Relaxed structures from a DFT study of the aqueous half-reaction [Cu(C2H6O7P2)(H2O)3] + e⁻ ⇌ [Cu(C2H6O7P2)(H2O)2]⁻ + H2O; ligand, in any protonation state: 1-hydroxyethane-1,1-diphosphonate

They can include metastable forms and fragments. Learned potentials proposed many of the starting structures.

A dissolved species (2 C, 1 Cu, 10 H, 9 O and 2 P atoms, charge -1, singlet), relaxed in B3LYP-D4 in a continuum of water:
24
pbc="F F F"
Cu -0.02 -0.702 -2.52
O 1.98 1.114 -0.561
P 0.544 1.428 -0.224
O -0.468 1.333 -1.336
O 0.569 2.929 0.384
C -0.056 0.406 1.209
C 1.005 0.338 2.304
O -1.219 1.054 1.758
P -0.555 -1.271 0.593
O 0.462 -1.774 -0.388
O -0.47 -2.253 1.875
O -1.995 -1.164 0.143
H 1.886 -0.219 1.96
H 0.595 -0.165 3.192
H 1.324 1.351 2.592
O 1.919 -0.295 -2.808
O -1.953 -1.226 -2.516
H -0.313 3.276 0.6
H -1.984 0.819 1.205
H -1.195 -2.137 2.512
H 2.099 0.28 -2.006
H 2.107 0.257 -3.582
H -2.132 -2.117 -2.854
H -2.13 -1.262 -1.531

A dissolved species (2 C, 1 Cu, 8 H, 8 O and 2 P atoms, charge -1, singlet), relaxed in B3LYP-D4 in a continuum of water:
21
pbc="F F F"
Cu 0.918 2.195 0.731
O 0.08 0.375 1.767
P 0.209 -0.876 0.933
O 1.584 -1.372 0.573
O -0.533 -2.096 1.684
C -0.731 -0.593 -0.644
C -1.109 -1.908 -1.321
O -1.95 0.11 -0.359
P 0.299 0.447 -1.798
O 0.553 1.789 -1.114
O -0.311 0.542 -3.158
O 1.677 -0.375 -1.909
H -0.215 -2.502 -1.556
H -1.758 -2.499 -0.66
H -1.65 -1.707 -2.258
O 1.547 3.16 2.34
H 1.56 4.13 2.289
H 1.05 2.948 3.147
H -1.756 0.861 0.226
H 1.905 -0.786 -1.029
H -1.366 -1.843 2.117

A dissolved species (2 C, 1 Cu, 8 H, 8 O and 2 P atoms, charge -1, singlet), relaxed in B3LYP-D4 in a continuum of water:
21
pbc="F F F"
Cu -0.501 2.413 0.327
O -1.401 0.467 1.046
P -0.385 -0.648 1.043
O 0.835 -0.525 1.915
O -1.105 -2.029 1.468
C 0.182 -0.874 -0.712
C 0.772 -2.264 -0.942
O -0.934 -0.728 -1.603
P 1.444 0.434 -1.125
O 0.767 1.796 -0.979
O 2.085 0.192 -2.452
O 2.555 0.255 0.023
H 1.116 -2.359 -1.982
H 1.626 -2.445 -0.275
H 0.009 -3.032 -0.751
O -1.565 3.618 1.481
H -1.743 4.508 1.136
H -2.432 3.257 1.731
H -1.438 0.064 -1.354
H 2.117 0.034 0.893
H -2.005 -2.132 1.113

A dissolved species (2 C, 1 Cu, 10 H, 9 O and 2 P atoms, charge -1, singlet), relaxed in B3LYP-D4 in a continuum of water:
24
pbc="F F F"
Cu 1.579 -1.951 -0.665
O -0.198 -1.43 -1.144
P -0.751 -0.084 -1.605
O -1.758 -0.145 -2.706
O 0.459 0.874 -2.059
C -1.441 0.761 -0.099
C -2.088 2.088 -0.492
O -2.468 -0.08 0.448
P -0.095 0.984 1.17
O 1.176 1.36 0.449
O -0.57 2.208 2.115
O -0.108 -0.222 2.067
H -1.341 2.785 -0.898
H -2.561 2.551 0.385
H -2.857 1.92 -1.259
O 3.515 -2.366 -0.749
O 1.487 -2.312 1.613
H 0.973 1.144 -1.247
H -2.04 -0.791 0.955
H -0.432 3.087 1.724
H 3.85 -2.737 -1.581
H 3.818 -2.971 -0.052
H 0.976 -3.115 1.792
H 0.875 -1.559 1.837

A dissolved species (2 C, 1 Cu, 10 H, 9 O and 2 P atoms, charge -1, singlet), relaxed in B3LYP-D4 in a continuum of water:
24
pbc="F F F"
Cu -1.906 -0.39 -1.644
O 0.196 2.211 -0.554
P 0.572 1.732 0.842
O 2.169 1.854 1.033
O -0.1 2.402 1.997
C 0.293 -0.106 0.875
C 0.71 -0.724 2.211
O -1.1 -0.359 0.619
P 1.238 -0.879 -0.522
O 0.67 -0.105 -1.826
O 0.838 -2.318 -0.706
O 2.684 -0.529 -0.296
H 0.112 -0.287 3.025
H 1.771 -0.541 2.426
H 0.535 -1.811 2.195
O -2.19 1.554 -1.558
O -1.566 -2.318 -1.882
H 2.635 1.139 0.53
H -1.637 0.043 1.321
H 0.612 0.87 -1.644
H -1.34 1.92 -1.172
H -2.322 2.006 -2.406
H -2.196 -2.899 -1.427
H -0.679 -2.464 -1.436

A dissolved species (2 C, 1 Cu, 10 H, 9 O and 2 P atoms, charge -1, singlet), relaxed in B3LYP-D4 in a continuum of water:
24
pbc="F F F"
Cu -1.859 -0.478 -1.694
O 0.081 2.231 -0.581
P 0.498 1.762 0.807
O 2.088 1.975 0.982
O -0.197 2.382 1.976
C 0.331 -0.091 0.829
C 0.808 -0.692 2.153
O -1.048 -0.428 0.594
P 1.296 -0.795 -0.59
O 0.655 -0.049 -1.878
O 0.979 -2.255 -0.778
O 2.721 -0.359 -0.391
H 1.86 -0.448 2.349
H 0.696 -1.786 2.132
H 0.2 -0.294 2.98
O -2.21 1.462 -1.707
O -1.442 -2.395 -1.91
H 2.588 1.298 0.46
H -1.596 -0.066 1.309
H 0.563 0.922 -1.695
H -3.001 1.731 -1.215
H -1.429 1.863 -1.223
H -2.04 -2.992 -1.435
H -0.544 -2.495 -1.476

A dissolved species (2 C, 1 Cu, 10 H, 9 O and 2 P atoms, charge -1, singlet), relaxed in B3LYP-D4 in a continuum of water:
24
pbc="F F F"
Cu -0.105 1.382 -1.771
O -1.643 0.491 -0.327
P -0.994 -0.661 0.39
O -2.123 -1.252 1.376
O -0.396 -1.773 -0.445
C 0.347 0.024 1.476
C 0.662 -0.907 2.645
O -0.085 1.277 2.024
P 1.883 0.332 0.463
O 2.207 -1.113 -0.172
O 1.519 1.317 -0.639
O 3.036 0.729 1.327
H -0.228 -1.03 3.279
H 0.978 -1.896 2.286
H 1.472 -0.483 3.257
O -0.01 -0.696 -2.958
O -1.29 2.379 -3.1
H -1.907 -2.115 1.769
H -0.438 1.829 1.306
H 1.364 -1.56 -0.447
H -0.196 -1.226 -2.149
H -0.81 -0.776 -3.5
H -2.216 2.434 -2.812
H -1.027 3.296 -3.278

A dissolved species (2 C, 1 Cu, 10 H, 9 O and 2 P atoms, charge -1, singlet), relaxed in B3LYP-D4 in a continuum of water:
24
pbc="F F F"
Cu -0.028 1.283 -1.804
O -1.599 0.49 -0.338
P -0.992 -0.677 0.398
O -2.083 -1.334 1.385
O -0.435 -1.822 -0.417
C 0.365 -0.011 1.475
C 0.643 -0.921 2.669
O -0.031 1.27 1.989
P 1.914 0.224 0.464
O 2.192 -1.245 -0.139
O 1.589 1.197 -0.66
O 3.077 0.6 1.325
H 0.917 -1.932 2.337
H 1.47 -0.515 3.269
H -0.251 -0.993 3.305
O 0.005 -0.81 -2.944
O -1.2 2.288 -3.142
H -2.627 -0.686 1.864
H -0.376 1.806 1.255
H 1.337 -1.668 -0.412
H -0.205 -1.318 -2.126
H -0.792 -0.878 -3.492
H -2.063 2.537 -2.775
H -0.825 3.115 -3.486

A dissolved species (2 C, 1 Cu, 12 H, 10 O and 2 P atoms, charge -1, singlet), relaxed in B3LYP-D4 in a continuum of water:
27
pbc="F F F"
Cu 0.466 -0.67 2.294
O 1.573 -1.412 -1.242
P 0.623 -0.794 -2.397
O 1.526 -0.191 -3.427
O -0.397 -1.826 -2.829
C -0.335 0.522 -1.494
C -1.189 1.332 -2.473
O 0.556 1.394 -0.776
P -1.383 -0.312 -0.214
O -0.46 -1.215 0.599
O -2.347 -1.228 -1.104
O -2.21 0.668 0.562
H -1.798 2.067 -1.926
H -1.856 0.684 -3.056
H -0.533 1.872 -3.173
O 1.268 -1.279 4.081
O 2.069 0.703 1.402
O -0.926 1.07 2.923
H 1.596 0.926 0.566
H -1.491 0.795 3.66
H 1.585 -2.196 4.088
H 1.074 1.911 -1.415
H -1.503 1.011 2.119
H 1.036 -1.588 -0.432
H -1.801 -1.662 -1.823
H 2.032 -0.749 4.362
H 2.824 0.164 1.124

A dissolved species (2 C, 1 Cu, 10 H, 9 O and 2 P atoms, charge -1, singlet), relaxed in B3LYP-D4 in a continuum of water:
24
pbc="F F F"
Cu -1.278 2.194 -0.5
O 2.432 -1.956 -0.992
P 1.923 -0.578 -0.297
O 1.845 0.493 -1.354
O 2.808 -0.373 0.902
C 0.23 -1.031 0.321
C -0.809 -1.061 -0.801
O 0.3 -2.311 0.969
P -0.212 0.183 1.65
O 0.814 -0.193 2.83
O -1.617 -0.045 2.142
O 0.093 1.566 1.128
H -0.499 -1.775 -1.58
H -0.929 -0.078 -1.279
H -1.783 -1.377 -0.401
O -2.906 1.787 0.573
O 0.11 2.4 -1.898
H 2.09 -2.084 -1.893
H 0.805 1.704 -1.686
H 0.565 -2.974 0.31
H 1.723 -0.245 2.443
H -2.614 1.074 1.206
H -3.659 1.424 0.081
H 0.567 3.255 -1.876

A dissolved species (2 C, 1 Cu, 12 H, 10 O and 2 P atoms, charge -1, singlet), relaxed in B3LYP-D4 in a continuum of water:
27
pbc="F F F"
Cu 0.67 -0.674 2.239
O 1.582 -1.512 -1.372
P 0.554 -0.939 -2.483
O 1.382 -0.396 -3.604
O -0.503 -1.98 -2.788
C -0.323 0.429 -1.575
C -1.233 1.211 -2.525
O 0.629 1.316 -0.96
P -1.289 -0.335 -0.19
O -0.322 -1.221 0.591
O -2.325 -1.271 -0.971
O -2.047 0.687 0.602
H -0.621 1.71 -3.292
H -1.792 1.978 -1.969
H -1.949 0.551 -3.032
O 1.673 -1.241 3.929
O 2.158 0.758 1.26
O -0.788 0.997 2.987
H 2.206 1.593 1.749
H -1.35 0.655 3.698
H 1.643 -0.574 4.635
H 1.127 1.775 -1.657
H -1.351 0.961 2.173
H 1.104 -1.65 -0.52
H -1.834 -1.749 -1.701
H 1.34 -2.055 4.34
H 1.66 0.974 0.437

A dissolved species with 12 outer waters (2 C, 1 Cu, 34 H, 21 O and 2 P atoms, charge -1, singlet), relaxed in B3LYP-D4 in a continuum of water:
60
pbc="F F F"
Cu -0.294 0.96 -1.969
O -1.09 -0.238 -0.113
P -0.216 -1.426 0.221
O -0.938 -2.32 1.333
O 0.154 -2.33 -0.938
C 1.348 -0.785 0.995
C 2.039 -1.877 1.813
O 1.032 0.281 1.9
P 2.485 -0.179 -0.353
O 2.712 -1.494 -1.248
O 1.766 0.892 -1.141
O 3.829 0.208 0.206
H 2.248 -2.763 1.2
H 2.987 -1.498 2.219
H 1.395 -2.177 2.652
O -0.234 -0.678 -3.188
O -0.993 2.755 -1.36
H -1.144 -1.784 2.162
H 0.633 1.07 1.452
H 1.859 -1.983 -1.369
H -0.024 -1.387 -2.54
H -1.135 -0.925 -3.51
H -1.971 2.677 -1.229
H -0.62 2.84 -0.445
O 2.766 3.382 -1.38
H 2.396 2.463 -1.328
H 2.107 3.889 -1.877
O -3.649 2.301 -0.862
H -4.362 2.78 -1.309
H -3.749 1.351 -1.121
O -2.667 1.128 1.665
H -2.067 0.657 1.043
H -3.206 1.689 1.08
O -3.54 -0.399 -1.27
H -3.415 -0.735 -2.184
H -2.623 -0.372 -0.897
O 5.653 -1.637 1.06
H 5.158 -2.263 1.608
H 4.971 -0.991 0.753
O -3.622 -2.874 0.141
H -2.823 -2.742 0.685
H -3.75 -2.004 -0.299
O 3.496 1.645 2.526
H 2.621 1.229 2.654
H 3.795 1.187 1.705
O 2.465 3.943 1.316
H 2.916 3.189 1.766
H 2.657 3.813 0.356
O -1.201 -0.654 3.391
H -0.363 -0.22 3.116
H -1.89 -0.031 3.092
O -2.028 -3.693 -2.048
H -2.665 -3.552 -1.312
H -1.201 -3.286 -1.7
O 0.077 2.714 1.126
H -0.543 2.993 1.816
H 0.904 3.256 1.253
O -2.746 -1.631 -3.653
H -3.156 -1.884 -4.493
H -2.543 -2.477 -3.169

A dissolved species with 12 outer waters (2 C, 1 Cu, 32 H, 20 O and 2 P atoms, charge -1, singlet), relaxed in B3LYP-D4 in a continuum of water:
57
pbc="F F F"
Cu -0.475 1.259 2.09
O -1.234 -0.507 1.632
P -0.319 -1.669 1.264
O 0.832 -1.908 2.222
O -1.166 -2.992 1.154
C 0.418 -1.342 -0.408
C 0.962 -2.64 -1.01
O -0.579 -0.849 -1.306
P 1.784 -0.095 -0.229
O 1.217 1.142 0.432
O 2.458 0.133 -1.561
O 2.841 -0.822 0.728
H 1.463 -2.429 -1.965
H 1.678 -3.126 -0.334
H 0.131 -3.335 -1.194
O -0.456 3.215 2.428
H 0.282 3.586 1.882
H -1.296 3.627 2.088
H -0.802 0.1 -1.159
H 2.366 -1.256 1.482
H -2.088 -2.922 0.697
O 4.22 2.267 -1.804
H 3.587 1.52 -1.705
H 3.766 2.889 -2.393
O 1.934 -4.419 2.467
H 1.238 -5.038 2.204
H 1.519 -3.53 2.373
O 4.178 -1.623 -2.77
H 4.968 -1.092 -2.947
H 3.558 -1.002 -2.32
O -0.842 1.925 -1.285
H -0.16 1.904 -0.581
H -0.313 1.934 -2.119
O -3.797 -0.208 0.91
H -4.344 -0.129 1.706
H -2.865 -0.307 1.237
O -2.769 4.188 1.463
H -3.07 3.482 0.83
H -3.46 4.236 2.141
O -2.504 -2.368 -2.515
H -2.092 -3.146 -2.922
H -1.754 -1.848 -2.138
O -3.409 2.27 -0.347
H -3.6 1.409 0.09
H -2.522 2.149 -0.755
O 0.984 1.652 -3.348
H 0.677 1.084 -4.071
H 1.53 1.063 -2.775
O -3.458 -2.82 0.012
H -3.212 -2.724 -0.942
H -3.75 -1.919 0.286
O 1.719 3.765 0.848
H 1.505 4.258 0.042
H 1.671 2.813 0.587
O 1.119 0.392 3.721
H 0.659 0.307 4.569
H 1.074 -0.504 3.316
